Relaxed structures: Fm-3m NaF(100) on Fm-3m MgS(100)

5 cells of NaF(100) on 4 of MgS(100), with [031] along [011]; the film is strained by +1.9% and +1.9% in the plane and −0.4% along its normal. The learned potential PET-MAD placed the film on the substrate, for up to three pairs of terminations. DFT then relaxed up to 6 Å on each side of the interface, with the rest of the substrate held and the rest of the film rigid, and the same atoms of each slab alone.

The interface (40 F, 28 Mg, 40 Na and 28 S atoms), relaxed in r2SCAN+rVV10:
136
Lattice="7.3259 0 0 0 7.3259 0 0 0 48" pbc="T T F"
S 1.83 1.828 6.765
S 5.493 1.828 6.765
S 1.83 5.491 6.765
S 5.493 5.491 6.765
Mg 3.66 3.662 6.949
Mg 7.323 3.662 6.949
Mg 3.66 7.325 6.949
Mg 7.323 7.325 6.949
Mg 1.831 1.831 9.377
Mg 5.494 1.831 9.377
Mg 1.831 5.494 9.377
Mg 5.494 5.494 9.377
S -0.001 3.66 9.456
S 3.662 3.66 9.456
S -0.001 7.323 9.456
S 3.662 7.323 9.456
Mg 0 0 12.02
Mg 3.663 0 12.02
S 1.831 1.831 12.02
S 5.494 1.831 12.02
Mg 0 3.663 12.02
Mg 3.663 3.663 12.02
S 1.831 5.494 12.02
S 5.494 5.494 12.02
S 0 0 14.61
S 3.663 0 14.61
Mg 1.831 1.831 14.61
Mg 5.494 1.831 14.61
S 0 3.663 14.61
S 3.663 3.663 14.61
Mg 1.831 5.494 14.61
Mg 5.494 5.494 14.61
Mg 0 0 17.201
Mg 3.663 0 17.201
S 1.831 1.831 17.201
S 5.494 1.831 17.201
Mg 0 3.663 17.201
Mg 3.663 3.663 17.201
S 1.831 5.494 17.201
S 5.494 5.494 17.201
S 0.005 3.671 19.727
S 7.319 7.321 19.728
Mg 1.863 1.82 19.816
Mg 5.463 1.846 19.82
Mg 1.875 5.496 19.843
Mg 5.451 5.496 19.845
S 3.669 0.004 19.853
S 3.657 3.661 19.853
Mg 7.315 3.678 22.144
Mg 0.013 7.308 22.146
S 1.769 1.774 22.424
S 5.558 1.896 22.438
S 1.794 5.481 22.486
S 5.528 5.513 22.483
Mg 3.777 0.072 22.593
Mg 3.542 3.609 22.59
F 4.062 0.27 24.649
F 3.233 3.443 24.65
Na 2.039 1.137 25.16
Na 5.264 2.667 25.171
Na 3.616 5.533 25.24
Na 0.703 4.19 25.276
Na 6.53 6.955 25.274
F 7.315 1.917 25.437
F 5.861 4.816 25.526
F 1.382 6.319 25.508
Na 4.333 0.412 27.612
F 2.216 1.21 27.556
Na 7.301 1.899 27.608
F 5.052 2.58 27.553
Na 2.929 3.373 27.612
F 0.77 4.08 27.616
F 3.626 5.556 27.584
Na 1.406 6.322 27.643
F 6.493 7.051 27.616
Na 5.847 4.805 27.653
F 4.351 0.429 29.885
Na 2.167 1.178 29.872
F 7.296 1.9 29.881
Na 5.098 2.617 29.87
F 2.913 3.367 29.884
Na 0.715 4.096 29.884
F 5.833 4.818 29.892
Na 3.63 5.561 29.879
F 1.429 6.309 29.891
Na 6.549 7.032 29.885
Na 4.365 0.436 32.157
F 2.167 1.168 32.157
Na 7.295 1.901 32.157
F 5.097 2.634 32.157
Na 2.899 3.366 32.157
F 0.702 4.099 32.157
Na 5.83 4.831 32.157
F 3.632 5.564 32.157
Na 1.434 6.297 32.157
F 6.562 7.029 32.157
F 4.365 0.436 34.42
Na 2.167 1.168 34.42
F 7.295 1.901 34.42
Na 5.097 2.634 34.42
F 2.899 3.366 34.42
Na 0.702 4.099 34.42
F 5.83 4.831 34.42
Na 3.632 5.564 34.42
F 1.434 6.297 34.42
Na 6.562 7.029 34.42
Na 4.365 0.436 36.683
F 2.167 1.168 36.683
Na 7.295 1.901 36.683
F 5.097 2.634 36.683
Na 2.899 3.366 36.683
F 0.702 4.099 36.683
Na 5.83 4.831 36.683
F 3.632 5.564 36.683
Na 1.434 6.297 36.683
F 6.562 7.029 36.683
F 4.37 0.44 38.958
Na 2.173 1.172 38.962
F 7.301 1.905 38.958
Na 5.104 2.637 38.962
F 2.905 3.37 38.958
Na 0.708 4.103 38.962
F 5.836 4.835 38.958
Na 3.638 5.568 38.962
F 1.44 6.301 38.958
Na 6.569 7.033 38.962
Na 4.365 0.435 41.224
Na 7.296 1.9 41.224
Na 2.9 3.365 41.224
Na 5.83 4.83 41.224
Na 1.435 6.296 41.224
F 2.168 1.169 41.256
F 5.098 2.634 41.256
F 0.702 4.099 41.256
F 3.633 5.564 41.256
F 6.563 7.029 41.256

The strained slab of Fm-3m NaF(100) alone (40 F and 40 Na atoms), relaxed in r2SCAN+rVV10:
80
Lattice="7.3259 0 0 0 7.3259 0 0 0 30.24" pbc="T T F"
F 4.364 0.443 7.16
Na 2.165 1.176 7.176
F 7.293 1.909 7.16
Na 5.096 2.64 7.177
F 2.898 3.373 7.161
Na 0.702 4.106 7.177
F 5.829 4.839 7.161
Na 3.632 5.573 7.178
F 1.433 6.305 7.159
Na 6.561 7.037 7.176
Na 4.364 0.443 9.443
F 2.166 1.175 9.446
Na 7.294 1.907 9.442
F 5.096 2.64 9.447
Na 2.901 3.371 9.444
F 0.701 4.106 9.446
Na 5.829 4.838 9.443
F 3.631 5.571 9.446
Na 1.433 6.302 9.442
F 6.562 7.037 9.446
F 4.364 0.442 11.722
Na 2.165 1.173 11.722
F 7.295 1.907 11.722
Na 5.097 2.639 11.723
F 2.899 3.373 11.722
Na 0.701 4.105 11.722
F 5.83 4.838 11.722
Na 3.63 5.57 11.721
F 1.433 6.303 11.721
Na 6.561 7.034 11.722
Na 4.365 0.442 13.998
F 2.167 1.174 13.998
Na 7.295 1.907 13.998
F 5.097 2.639 13.998
Na 2.899 3.372 13.998
F 0.702 4.105 13.998
Na 5.83 4.837 13.998
F 3.632 5.57 13.998
Na 1.434 6.302 13.998
F 6.562 7.035 13.998
F 4.365 0.442 16.26
Na 2.167 1.174 16.26
F 7.295 1.907 16.26
Na 5.097 2.639 16.26
F 2.899 3.372 16.26
Na 0.702 4.105 16.26
F 5.83 4.837 16.26
Na 3.632 5.57 16.26
F 1.434 6.302 16.26
Na 6.562 7.035 16.26
Na 4.365 0.442 18.523
F 2.167 1.174 18.523
Na 7.295 1.907 18.523
F 5.097 2.639 18.523
Na 2.899 3.372 18.523
F 0.702 4.105 18.523
Na 5.83 4.837 18.523
F 3.632 5.57 18.523
Na 1.434 6.302 18.523
F 6.562 7.035 18.523
F 4.37 0.446 20.798
Na 2.173 1.178 20.802
F 7.301 1.911 20.798
Na 5.104 2.643 20.802
F 2.905 3.376 20.798
Na 0.708 4.109 20.802
F 5.836 4.841 20.798
Na 3.638 5.574 20.802
F 1.44 6.306 20.798
Na 6.569 7.039 20.802
Na 4.365 0.441 23.064
F 2.167 1.175 23.096
Na 7.295 1.906 23.064
F 5.098 2.64 23.096
Na 2.9 3.371 23.064
F 0.702 4.105 23.096
Na 5.83 4.836 23.064
F 3.633 5.57 23.096
Na 1.435 6.302 23.064
F 6.563 7.035 23.096
